Relaxed structures: amorphous SiO2/HfO2 with an oxide layer of 50% Tm and 50% W

Each slab has the added oxide between SiO2 below and HfO2 above. Learned potentials melted, quenched and relaxed it. DFT then relaxed only its middle, for up to 12 steps.

A slab (Hf24O114Si24Tm4W4), relaxed in r2SCAN:
170
Lattice="10.5 0 0 0 10.5 0 0 0 30" pbc="T T F"
O 9.89 1.242 5.232
O 2.17 0.05 5.273
O 4.675 0.869 5.298
O 7.197 1.579 5.475
O 4.207 8.718 5.634
O 5.341 3.475 5.753
Si 0.76 0.581 5.925
Si 3.661 10.243 5.903
Si 5.706 1.906 6.018
O 4.379 6.017 6.012
O 2.787 3.875 6.114
Si 8.631 1.666 6.225
Si 4.265 4.461 6.467
Si 4.683 7.5 6.625
O 0.191 9.733 6.632
O 8.65 3.185 6.814
O 0.354 4.46 6.783
O 1.183 1.843 6.851
O 6.298 7.531 6.886
Si 1.56 3.396 7.062
O 8.454 5.859 7.189
Si 9.352 4.511 7.418
O 8.646 0.603 7.468
O 3.704 10.429 7.528
O 5.608 1.663 7.635
Si 7.62 7.162 7.773
O 8.622 8.437 7.77
Si 9.533 9.768 7.775
O 3.813 7.754 7.981
O 4.452 4.374 8.091
Si 4.726 0.668 8.558
O 2.054 3.38 8.607
O 9.582 4.357 9.014
Si 3.239 4.395 9.174
O 10.153 10.024 9.212
O 7.187 6.785 9.255
O 2.689 5.9 9.449
Si 3.183 7.464 9.437
O 5.558 9.952 9.409
O 3.78 1.351 9.712
O 1.965 8.439 9.882
O 4.405 7.769 10.448
O 6.299 2.34 10.492
O 3.994 3.946 10.523
Si 9.365 4.282 10.622
O 9.085 8.155 10.644
Si 7.922 7.047 10.67
Si 9.521 9.728 10.666
Si 5.479 8.937 10.751
O 8.274 0.254 10.917
O 8.739 2.837 10.9
O 8.518 5.604 11.132
Si 3.15 1.246 11.22
Si 7.645 1.729 11.293
Si 5.163 3.181 11.299
O 1.8 2.117 11.418
O 6.714 7.834 11.438
Si 1.733 9.041 11.42
O 0.202 4.203 11.574
O 0.299 9.821 11.626
O 2.835 10.239 11.616
O 5.406 9.752 12.096
O 4.321 2.014 12.18
O 5.812 4.168 12.428
O 1.877 7.862 12.438
Si 0.927 3.005 12.466
O 7.234 1.748 12.819
O 3.954 6.094 13.12
O 10.476 2.033 13.398
O 1.862 3.84 13.47
Tm 1.893 6.094 13.508
Si 5.162 5.222 13.637
Tm 6.461 8.656 13.609
O 8.509 8.933 13.966
Hf 5.734 2.181 14.059
O 6.314 6.189 14.302
O 5.932 0.153 14.449
O 0.098 7.153 14.451
O 4.652 3.969 14.568
Si 10.407 1.375 14.905
O 10.448 10.246 15.044
O 4.194 1.539 15.346
O 6.976 2.993 15.313
W 9.681 8.375 15.285
Tm 2.754 3.231 15.411
O 2.192 5.474 15.579
O 5.66 8.597 15.744
O 1.247 1.747 15.771
O 9.164 1.872 15.822
W 4.812 10.273 15.943
O 8.328 7.487 16.129
O 3.116 9.772 16.092
O 9.415 4.503 16.297
O 4.478 6.374 16.43
Hf 6.503 6.616 16.432
W 8.203 3.348 16.622
O 0.22 8.581 16.867
O 6.881 4.752 17.207
W 3.009 5.695 17.233
Tm 1.234 10.434 17.156
O 5.577 0.363 17.424
O 3.013 3.908 17.448
O 1.833 6.7 18.109
O 8.116 2.561 18.305
O 6.367 7.051 18.408
O 2.439 9.585 18.707
O 4.126 5.823 18.888
O 9.78 6.787 18.992
O 10.381 10.036 19.029
O 5.468 2.92 19.144
O 7.61 9.931 19.112
Hf 6.439 1.223 19.173
Hf 0.704 8.14 19.172
O 0.235 2.935 19.322
Hf 5.887 4.796 19.287
Hf 6.249 8.536 19.707
O 5.148 10.43 20.03
O 7.763 4.763 20.068
Hf 9.044 3.06 20.361
Hf 3.255 9.793 20.509
Hf 9.095 10.15 20.539
Hf 8.899 6.385 20.638
O 2.179 7.919 20.617
O 2.642 1.177 20.652
O 7.754 1.435 20.667
Hf 3.35 6.226 20.734
Hf 1.56 2.79 20.767
O 2.301 4.607 20.77
O 7.581 7.95 20.907
O 4.716 8.118 20.991
O 5.106 5.067 21.1
O 10.125 8.337 21.052
O 10.269 1.35 21.18
O 10.065 4.687 21.188
O 8.93 9.983 22.749
O 3.689 2.978 22.755
O 8.94 2.972 22.751
O 3.682 6.487 22.759
O 8.934 6.482 22.752
O 3.68 9.985 22.756
O 0.967 2.98 22.943
O 6.217 2.98 22.943
O 0.958 9.983 22.95
O 0.96 6.482 22.95
O 6.209 6.483 22.953
O 6.208 9.981 22.951
Hf 5.096 1.232 23.238
Hf 10.346 1.232 23.235
Hf 5.1 4.729 23.239
Hf 10.351 4.728 23.234
Hf 5.093 8.233 23.244
Hf 10.345 8.233 23.236
Hf 2.433 2.98 24.337
Hf 7.684 2.977 24.334
Hf 2.431 6.482 24.341
Hf 7.684 6.48 24.336
Hf 2.429 9.983 24.34
Hf 7.681 9.98 24.336
O 3.724 1.232 24.712
O 8.974 1.227 24.709
O 3.728 4.731 24.708
O 8.979 4.726 24.702
O 3.723 8.237 24.716
O 8.975 8.232 24.706
O 1.282 1.235 24.765
O 6.534 1.233 24.764
O 1.287 4.729 24.763
O 6.54 4.728 24.764
O 1.282 8.232 24.763
O 6.534 8.231 24.766

A slab (Hf24O114Si24Tm4W4), relaxed in r2SCAN:
170
Lattice="10.5 0 0 0 10.5 0 0 0 30" pbc="T T F"
O 2.688 8.373 5.293
O 5.634 8.903 5.332
O 8.114 7.74 5.39
O 8.917 5.226 5.625
O 0.233 7.231 5.614
O 9.83 2.774 5.837
O 7.098 3.295 6.041
O 2.514 5.866 5.962
Si 4.132 8.754 5.994
O 1.936 1.716 6.113
Si 9.237 6.753 6.053
Si 1.753 7.309 6.14
Si 7.04 8.724 6.136
O 4.581 2.198 6.302
Si 8.638 3.799 6.338
O 4.945 4.82 6.283
O 7.721 10.191 6.356
O 3.812 10.216 6.602
O 10.269 0.332 6.709
Si 0.407 1.832 6.664
Si 5.612 3.394 6.706
Si 3.354 1.25 6.814
Si 3.883 5.871 6.858
O 4.424 7.41 6.883
Si 8.854 0.055 7.468
O 9.16 6.843 7.676
O 6.888 8.104 7.658
O 1.863 7.658 7.76
O 8.757 3.938 7.965
O 0.353 2.418 8.203
O 8.46 1.379 8.318
O 5.71 3.415 8.311
O 3.043 1.366 8.382
O 3.432 5.638 8.413
Si 8.254 7.881 8.53
O 9.001 9.326 8.513
Si 9.342 2.672 8.796
Si 2.546 6.866 9.038
Si 3.587 1.531 9.899
Si 5.526 3.608 9.909
O 1.3 6.178 9.87
O 7.953 7.184 9.931
O 3.272 7.88 10.078
O 4.016 3.082 10.177
O 4.789 0.54 10.251
O 9.427 2.862 10.404
O 5.615 5.161 10.425
O 9.801 0.313 10.79
O 6.579 2.747 10.751
O 0.343 8.467 10.758
O 2.316 1.403 10.944
Si 0.723 6.94 11.168
Tm 6.401 0.872 11.533
Si 9.613 1.741 11.544
Si 8.34 7.08 11.494
O 9.802 6.353 11.741
Si 3.346 7.846 11.719
Si 9.939 9.442 11.669
Si 5.647 5.78 11.913
O 8.476 8.673 11.908
O 4.713 7.08 12.069
O 1.981 7.054 12.206
O 7.175 6.269 12.265
Si 2.061 1.963 12.422
O 3.431 9.254 12.471
O 8.45 1.412 12.627
O 0.4 2.072 12.563
O 2.703 3.396 12.815
O 5.023 4.708 12.972
O 10.494 9.759 13.124
O 5.188 0.667 13.19
O 2.536 0.925 13.566
Si 3.829 10.395 13.57
Si 3.654 4.323 13.739
Tm 9.826 0.798 14.291
O 2.81 5.47 14.45
O 4.254 3.379 15.022
O 9.304 2.824 15.054
O 4.008 9.819 15.075
O 5.451 6.511 15.338
O 9.11 9.74 15.859
O 0.89 0.482 15.997
Tm 1.883 6.084 16.159
O 0.443 4.471 16.488
O 0.773 8.144 16.57
O 5.929 1.962 16.73
W 9.509 3.44 16.688
Tm 5.033 10.402 16.688
W 4.592 3.192 16.782
O 3.537 7.56 16.936
W 0.047 9.728 16.886
O 8.18 4.582 16.968
W 5.246 6.776 16.993
O 3.46 1.601 17.11
O 3.055 4.554 17.16
O 5.558 4.734 17.192
O 6.175 8.349 17.158
O 9.224 1.641 17.415
O 9.487 9.723 18.602
O 1.555 9.995 18.574
O 1.635 6.46 18.718
O 6.74 6.513 18.681
O 4.144 9.947 18.716
O 9.709 3.615 18.78
O 6.899 10.141 18.777
O 4.315 3.077 18.887
O 4.182 6.459 18.922
O 9.25 6.65 18.859
Hf 2.797 1.249 19.042
Hf 8.042 1.272 19.032
O 1.758 2.976 18.972
O 7.119 3.023 19.029
Hf 2.806 8.195 19.015
Hf 8.05 4.871 19.103
Hf 7.891 8.256 19.059
Hf 2.804 4.736 19.169
Hf 0.151 6.51 20.309
Hf 0.188 9.969 20.335
Hf 5.582 3.037 20.433
Hf 0.274 3.051 20.373
Hf 5.451 6.493 20.44
Hf 5.42 10.068 20.358
O 1.279 1.158 20.542
O 1.291 8.265 20.465
O 6.525 8.287 20.535
O 9.275 1.272 20.625
O 1.294 4.819 20.633
O 6.595 4.842 20.625
O 3.997 1.227 20.738
O 6.536 1.238 20.666
O 3.96 8.295 20.747
O 4.051 4.777 20.848
O 9.241 4.865 20.843
O 9.183 8.378 20.773
O 5.122 3.049 22.465
O 10.373 3.041 22.467
O 5.128 6.541 22.465
O 10.377 6.544 22.465
O 5.127 10.039 22.468
O 10.376 10.041 22.467
O 2.597 3.042 22.662
O 7.847 3.042 22.661
O 2.603 6.544 22.657
O 7.852 6.544 22.664
O 2.6 10.043 22.663
O 7.85 10.041 22.659
Hf 3.716 4.793 22.949
Hf 3.713 1.293 22.951
Hf 8.964 1.293 22.951
Hf 8.964 4.793 22.951
Hf 3.719 8.293 22.951
Hf 8.969 8.293 22.952
Hf 6.376 3.043 24.049
Hf 1.134 6.542 24.046
Hf 6.384 10.041 24.049
Hf 1.127 3.041 24.051
Hf 6.381 6.542 24.051
Hf 1.131 10.04 24.051
O 5.087 1.298 24.42
O 10.336 1.293 24.424
O 5.084 4.795 24.425
O 10.337 4.795 24.422
O 5.092 8.292 24.425
O 10.343 8.294 24.424
O 2.277 1.291 24.478
O 7.527 1.291 24.474
O 2.277 4.793 24.472
O 7.526 4.791 24.475
O 2.283 8.291 24.474
O 7.533 8.294 24.476

A slab (Hf24O114Si24Tm4W4), relaxed in r2SCAN:
170
Lattice="10.5 0 0 0 10.5 0 0 0 30" pbc="T T F"
O 8.064 9.692 5.203
O 6.904 7.275 5.444
O 8.141 2.042 5.644
O 1.685 6.778 5.714
O 9.667 7.594 5.718
O 1.143 9.414 5.708
O 4.306 6.373 5.84
Si 8.178 8.204 5.908
O 1.596 1.596 6.022
O 2.412 4.269 6.082
Si 8.206 0.493 6.198
Si 0.683 7.931 6.242
O 10.346 3.455 6.396
Si 2.838 5.842 6.367
Si 5.647 7.048 6.496
Si 0.858 0.258 6.59
O 9.749 0.4 6.712
Si 1.409 3.101 6.655
Si 8.802 3.103 6.721
O 8.108 4.556 6.896
O 5.395 8.51 7.226
O 6.993 0.261 7.293
O 7.948 8.412 7.529
O 6.148 6.028 7.644
O 0.767 7.976 7.872
O 2.857 6.079 7.961
Si 6.639 9.309 7.961
O 8.52 2.298 8.117
O 1.36 10.481 8.113
O 1.627 2.932 8.242
Si 7.375 5.182 8.213
Si 0.899 9.18 8.963
O 6.852 3.969 9.147
O 8.303 6.082 9.186
Si 2.531 6.674 9.41
Si 7.751 2.684 9.509
O 6.387 9.396 9.539
Si 1.752 3.769 9.719
O 2.157 8.246 9.675
O 1.443 5.417 9.763
O 4.034 6.533 10.045
O 6.778 1.632 10.248
O 10.351 9.305 10.17
O 0.8 2.854 10.613
O 8.81 3.162 10.603
O 3.117 3.824 10.691
Si 7.982 6.333 10.748
O 7.93 7.925 11.039
Si 6.663 8.951 11.073
O 6.476 5.802 11.194
Si 5 6.572 11.32
Si 10.004 2.418 11.46
O 9.12 5.545 11.622
O 9.687 0.884 11.652
O 0.491 7.3 11.724
O 5.401 8.11 11.659
Si 6.492 1.349 11.826
Si 0.104 8.896 11.768
O 6.924 10.252 12.02
O 4.91 1.478 12.091
Si 3.037 4.564 12.157
O 4.09 5.803 12.416
Si 0.118 5.92 12.428
O 1.425 9.588 12.351
O 1.513 5.05 12.488
O 2.447 1.307 12.949
O 7.319 2.206 12.931
O 9.968 3.131 12.921
O 9.439 8.98 12.912
Si 3.886 1.886 13.273
O 3.72 3.547 13.262
Tm 8.373 4.194 13.461
Si 1.624 0.072 13.631
Tm 8.893 0.542 13.64
O 9.883 5.939 13.862
O 0.293 0.542 14.338
O 6.962 6.831 14.454
Tm 8.925 7.791 14.657
O 2.576 9.861 14.731
O 4.444 1.601 14.768
O 5.258 9.035 14.753
O 8.192 9.692 15.268
O 2.147 3.106 15.375
O 8.656 3.842 15.555
Tm 4.207 3.934 15.575
O 4.576 6.119 15.634
W 5.702 7.523 15.606
Hf 3.997 10.295 15.979
O 7.733 1.564 16.39
O 10.048 7.114 16.361
O 6.14 3.891 16.523
O 0.212 1.601 16.91
O 6.936 7.946 16.881
W 1.724 2.523 16.989
W 7.769 3.23 16.998
O 0.616 4.43 16.956
Hf 7.355 10.078 17.043
O 5.537 0.576 17.149
O 4.375 8.522 17.096
O 2.887 1.114 17.17
O 3.469 3.793 17.543
W 10.061 5.736 17.478
O 8.366 5.209 17.756
O 8.775 2.75 18.545
O 8.652 10.309 18.489
O 6.305 2.833 18.812
O 0.834 10.006 18.842
O 1.159 2.709 18.876
O 5.62 6.215 18.97
O 0.296 6.352 18.962
O 6.289 9.626 18.973
Hf 5.081 0.988 19.143
Hf 10.206 1.108 19.056
Hf 4.753 4.315 19.121
Hf 4.777 8.142 19.131
O 3.792 10.054 19.67
O 2.946 7.69 19.773
O 3.909 2.443 19.878
O 3.112 4.873 20.129
O 8.33 7.927 20.304
Hf 1.92 9.602 20.362
Hf 7.678 9.795 20.449
Hf 7.604 2.904 20.468
O 8.398 4.691 20.515
Hf 1.642 6.294 20.494
Hf 7.216 6.292 20.48
O 8.805 1.125 20.638
Hf 2.111 3.024 20.565
O 6.184 0.996 20.843
O 1.065 1.084 20.87
O 5.897 4.413 20.917
O 0.77 4.501 21.016
O 5.811 7.98 20.953
O 0.762 8.06 21.027
O 1.939 2.784 22.586
O 7.195 2.781 22.594
O 1.944 6.28 22.585
O 7.194 6.274 22.59
O 1.939 9.777 22.585
O 7.188 9.784 22.592
O 4.665 2.78 22.779
O 9.915 2.784 22.79
O 4.667 6.28 22.787
O 9.916 6.284 22.782
O 4.663 9.783 22.788
O 9.909 9.78 22.777
Hf 0.525 1.03 23.066
Hf 5.779 1.032 23.077
Hf 0.53 4.535 23.071
Hf 5.781 4.529 23.073
Hf 0.529 8.034 23.067
Hf 5.777 8.032 23.074
Hf 3.191 2.78 24.17
Hf 8.443 2.781 24.18
Hf 3.191 6.279 24.173
Hf 8.444 6.281 24.175
Hf 3.188 9.78 24.172
Hf 8.443 9.78 24.174
O 1.892 1.03 24.538
O 1.894 4.536 24.548
O 1.896 8.032 24.542
O 7.148 8.03 24.544
O 4.334 1.035 24.598
O 7.145 1.035 24.553
O 9.587 1.026 24.594
O 4.336 4.526 24.593
O 7.146 4.53 24.552
O 9.589 4.536 24.599
O 4.337 8.03 24.598
O 9.59 8.033 24.595

A slab (Hf24O114Si24Tm4W4), relaxed in r2SCAN:
170
Lattice="10.5 0 0 0 10.5 0 0 0 30" pbc="T T F"
O 3.106 8.949 5.26
O 0.48 10.253 5.289
O 5.95 8.423 5.412
O 4.925 0.256 5.741
O 8.492 9.428 5.848
Si 4.584 9.181 5.938
O 8.967 1.576 5.99
Si 1.683 9.349 5.983
O 7.892 6.78 6.087
Si 9.61 0.079 6.168
Si 7.364 8.308 6.256
O 0.907 7.991 6.377
O 6.48 2.259 6.504
O 8.209 4.13 6.68
O 10.202 5.732 6.799
Si 5.309 1.259 6.945
Si 8.014 2.541 6.912
Si 8.597 5.654 7.03
O 3.987 2.076 7.314
O 2.145 10.183 7.295
Si 0.682 6.831 7.455
O 4.511 8.769 7.532
O 10.131 0.107 7.725
O 2.105 6.207 7.827
O 7.072 8.589 7.839
O 5.833 0.377 8.208
Si 1.116 0.447 8.289
O 1.533 2.036 8.274
O 8.243 2.182 8.484
Si 3.064 2.583 8.512
Si 5.747 9.278 8.478
O 3.358 4.165 8.579
O 8.265 6.064 8.58
O 0.012 7.313 8.86
Si 2.675 5.5 9.146
O 4.122 6.325 9.31
Si 9.081 7.05 9.604
O 1.174 10.233 9.735
O 3.65 1.919 9.851
O 5.495 8.517 9.888
Si 8.21 2.397 10.083
O 8.404 8.444 10.136
Si 5.036 7.026 10.415
O 7.774 3.891 10.495
O 7.078 1.417 10.65
O 1.984 5.722 10.602
O 9.612 1.933 10.828
O 6.352 6.142 10.834
O 9.078 6.095 10.907
Si 1.736 9.791 11.185
Si 7.691 5.315 11.263
Si 3.537 1.453 11.386
O 3.232 10.334 11.36
O 1.631 8.21 11.496
Si 7.927 8.996 11.599
O 4.043 7.146 11.709
Si 2.445 6.809 11.791
O 6.506 9.785 11.903
Si 6.415 0.904 12.02
O 8.962 10.165 12.002
Si 9.911 0.932 12.085
O 4.956 1.518 12.135
O 0.867 0.208 12.241
O 2.482 2.312 12.188
O 7.902 7.832 12.677
O 7.703 5.022 12.874
O 10.295 5.453 13.335
O 2.193 6.239 13.273
O 7.148 1.427 13.367
O 9.881 1.762 13.504
Tm 1.692 1.931 14.036
Si 8.847 5.317 13.995
Si 1.162 5.412 14.258
O 1.58 3.897 14.552
Tm 7.288 8.24 14.555
Hf 8.26 2.228 14.728
O 5.46 9.487 14.731
O 3.911 2.3 14.811
O 2.675 10.285 14.761
O 8.88 4.034 14.998
O 8.532 6.57 14.993
O 8.989 9.544 15.103
O 5.632 6.6 15.647
O 6.466 3.043 15.699
O 0.832 6.165 15.66
W 4.077 9.922 15.729
O 0.497 0.921 15.978
W 4.84 2.613 16.245
O 8.336 1.184 16.45
W 9.702 10.386 16.503
O 4.546 0.819 16.838
Tm 9.745 6.683 16.817
O 3.958 3.977 16.947
O 7.446 8.068 17.016
O 3.858 8.662 16.954
O 0.158 8.849 17.079
O 7.695 5.408 17.236
W 6.341 6.562 17.224
O 5.629 2.586 18.473
O 5.554 5.312 18.584
O 9.802 5.269 18.638
O 9.236 10.364 18.553
O 5.746 7.711 18.724
O 2.263 2.54 18.774
O 9.443 2.627 18.759
Tm 7.579 3.706 18.781
O 2.273 5.039 18.927
O 2.261 7.774 18.872
O 9.287 7.805 18.898
O 5.811 10.17 18.914
O 2.284 10.261 18.852
Hf 3.921 3.767 19.07
Hf 3.948 8.985 19.121
Hf 0.611 3.729 19.216
Hf 0.612 8.922 19.154
Hf 7.528 8.971 19.158
Hf 2.292 1.145 20.32
Hf 5.766 1.166 20.259
Hf 9.289 1.2 20.271
Hf 9.318 6.344 20.336
O 7.485 2.207 20.375
Hf 2.288 6.402 20.37
Hf 5.765 6.359 20.403
O 4.063 2.275 20.513
O 7.559 4.994 20.597
O 0.537 7.491 20.646
O 4.073 7.535 20.584
O 7.471 7.525 20.565
O 0.555 2.266 20.662
O 0.456 10.247 20.72
O 7.686 10.214 20.749
O 4.127 4.97 20.777
O 4.012 10.247 20.774
O 0.515 4.959 20.85
O 2.298 0.868 22.444
O 5.799 0.868 22.448
O 9.299 0.869 22.447
O 9.303 6.12 22.45
O 2.3 6.12 22.453
O 5.799 6.116 22.45
O 2.303 3.593 22.642
O 5.801 3.589 22.644
O 9.302 3.593 22.647
O 2.302 8.841 22.645
O 5.803 8.839 22.642
O 9.301 8.841 22.644
Hf 0.552 4.708 22.935
Hf 4.053 4.707 22.933
Hf 7.552 4.705 22.932
Hf 0.551 9.956 22.928
Hf 4.053 9.954 22.927
Hf 7.553 9.956 22.931
Hf 2.302 2.118 24.03
Hf 5.801 2.117 24.033
Hf 9.302 2.118 24.033
Hf 2.301 7.37 24.038
Hf 5.801 7.369 24.034
Hf 9.301 7.369 24.035
O 0.551 0.823 24.4
O 4.051 0.822 24.398
O 7.552 0.822 24.405
O 0.55 6.074 24.409
O 4.053 6.073 24.406
O 7.552 6.073 24.403
O 0.554 3.263 24.457
O 4.051 3.264 24.458
O 7.55 3.263 24.459
O 0.551 8.517 24.457
O 4.053 8.515 24.458
O 7.55 8.514 24.458

A slab (Hf24O114Si24Tm4W4), relaxed in r2SCAN:
170
Lattice="10.5 0 0 0 10.5 0 0 0 30" pbc="T T F"
O 5.563 3.87 5.212
O 8.309 4.967 5.226
O 2.836 3.386 5.447
O 0.028 6.51 5.486
O 0.514 9.245 5.602
O 0.252 3.848 5.71
O 1.137 1.319 5.904
Si 7.028 4.199 5.914
Si 9.777 5.136 5.948
O 6.629 0.207 6.107
O 9.182 0.542 6.126
O 7.637 2.713 6.122
Si 4.324 3.213 6.088
O 4.456 1.588 6.217
Si 1.472 2.885 6.183
Si 0.607 7.782 6.316
O 4.326 9.26 6.266
Si 0.201 0.11 6.437
Si 7.81 1.194 6.622
O 2.194 7.564 6.634
Si 5.103 0.162 6.659
O 6.644 5.121 7.209
Si 3.623 8.075 7.205
O 4.559 6.758 7.418
O 4.365 4.037 7.511
O 9.522 5.233 7.535
O 10.154 7.907 7.639
O 1.792 2.909 7.774
Si 5.218 5.362 7.977
O 0.399 10.289 8.058
O 7.838 1.337 8.224
O 5.194 0.178 8.266
O 3.38 8.829 8.63
Si 10.381 8.952 8.871
Si 9.672 4.912 9.128
O 10.271 1.878 9.167
Si 1.122 2.764 9.209
Si 8.692 2.11 9.379
O 8.495 3.773 9.446
O 6.031 8.735 9.443
Si 4.649 9.62 9.369
O 0.6 4.256 9.542
O 5.474 5.451 9.534
O 8.809 8.96 9.665
O 9.74 6.229 10.091
O 2.16 2.088 10.217
O 0.812 8.961 10.174
Si 7.321 8.532 10.365
O 8.259 1.526 10.792
O 4.054 9.924 10.814
O 4.788 2.344 10.932
Si 5.776 5.995 11.036
O 7.041 7.048 10.963
O 3.029 4.315 11.069
Si 3.287 2.699 11.237
O 4.277 6.669 11.476
Tm 6.693 2.762 11.648
Si 10.425 6.423 11.601
O 1.648 6.558 11.588
O 7.345 9.559 11.639
Tm 2.427 8.974 11.667
Tm 9.742 9.89 11.72
Si 3.02 5.679 11.885
O 6.146 4.783 11.971
O 9.976 7.813 12.235
O 10.059 5.005 12.331
O 1.175 0.149 12.516
O 2.798 2.218 12.725
Si 7.294 10.341 13.097
O 6.375 1.177 13.213
O 0.228 2.618 13.271
O 8.815 0.188 13.393
Si 1.462 1.534 13.352
O 8.136 3.278 13.382
Si 9.655 3.842 13.394
O 3.17 5.284 13.445
O 2.998 8.531 13.768
O 6.833 9.189 14.186
O 9.723 4.647 14.828
O 1.776 1.207 14.944
Tm 6.768 2.53 14.958
O 4.996 3.816 15.05
O 4.777 6.614 15.113
W 3.583 4.887 15.235
O 2.191 3.674 15.307
W 3.693 8.029 15.333
O 2.252 6.543 15.521
O 4.81 9.321 15.7
W 7.112 9.571 15.992
O 8.802 9.607 16.149
O 6.693 0.79 16.229
Si 1.891 2.279 16.163
O 7.89 3.516 16.477
W 9.037 4.896 16.519
O 8.191 6.369 16.451
O 0.524 2.369 17.026
O 0.295 5.02 17.128
O 3.527 5.043 17.09
O 3.103 2.216 17.257
O 3.149 8.102 17.251
O 6.683 8.431 17.378
Hf 1.761 6.385 17.459
O 0.31 7.717 17.654
O 9.002 4.545 18.743
Hf 0.123 3.226 18.757
Hf 3.43 3.345 18.886
O 1.816 4.74 18.966
O 5.164 4.255 19.11
Hf 3.563 8.764 19.125
O 1.784 9.914 19.077
O 5.254 9.915 19.065
Hf 6.79 8.462 19.34
Hf 0.143 8.555 19.349
O 8.732 9.33 19.297
O 9.709 1.714 19.614
O 2.143 7.312 19.596
O 1.663 2.452 19.812
O 4.921 7.394 19.786
O 7.312 6.664 19.968
O 3.885 1.784 20.185
O 7.059 1.592 20.46
Hf 8.761 5.41 20.53
Hf 5.447 5.52 20.515
O 10.273 6.903 20.485
Hf 8.669 0.446 20.604
Hf 1.916 0.661 20.622
Hf 5.406 0.644 20.67
Hf 1.608 5.719 20.719
O 0.052 4.399 21.088
O 3.485 4.819 21.087
O 6.93 9.58 21.13
O 3.491 9.805 21.084
O 0.132 9.983 21.107
O 7.075 4.477 21.206
O 1.778 0.458 22.759
O 5.283 0.455 22.758
O 8.781 0.459 22.759
O 1.787 5.708 22.772
O 5.286 5.707 22.772
O 8.789 5.712 22.778
O 1.782 3.181 22.963
O 5.285 3.18 22.961
O 8.784 3.184 22.967
O 1.787 8.428 22.956
O 5.285 8.426 22.956
O 8.786 8.431 22.964
Hf 0.036 9.546 23.24
Hf 3.536 9.544 23.238
Hf 7.034 9.544 23.242
Hf 0.035 4.299 23.26
Hf 3.534 4.296 23.252
Hf 7.034 4.298 23.257
Hf 1.781 1.706 24.347
Hf 5.283 1.706 24.345
Hf 8.782 1.706 24.348
Hf 1.788 6.961 24.354
Hf 5.285 6.96 24.355
Hf 8.788 6.963 24.36
O 0.03 0.411 24.715
O 3.533 0.413 24.71
O 7.031 0.411 24.715
O 0.043 5.665 24.735
O 3.538 5.665 24.727
O 7.036 5.665 24.732
O 0.032 2.853 24.781
O 3.532 2.854 24.776
O 7.031 2.853 24.78
O 0.04 8.109 24.774
O 3.536 8.11 24.775
O 7.034 8.108 24.776
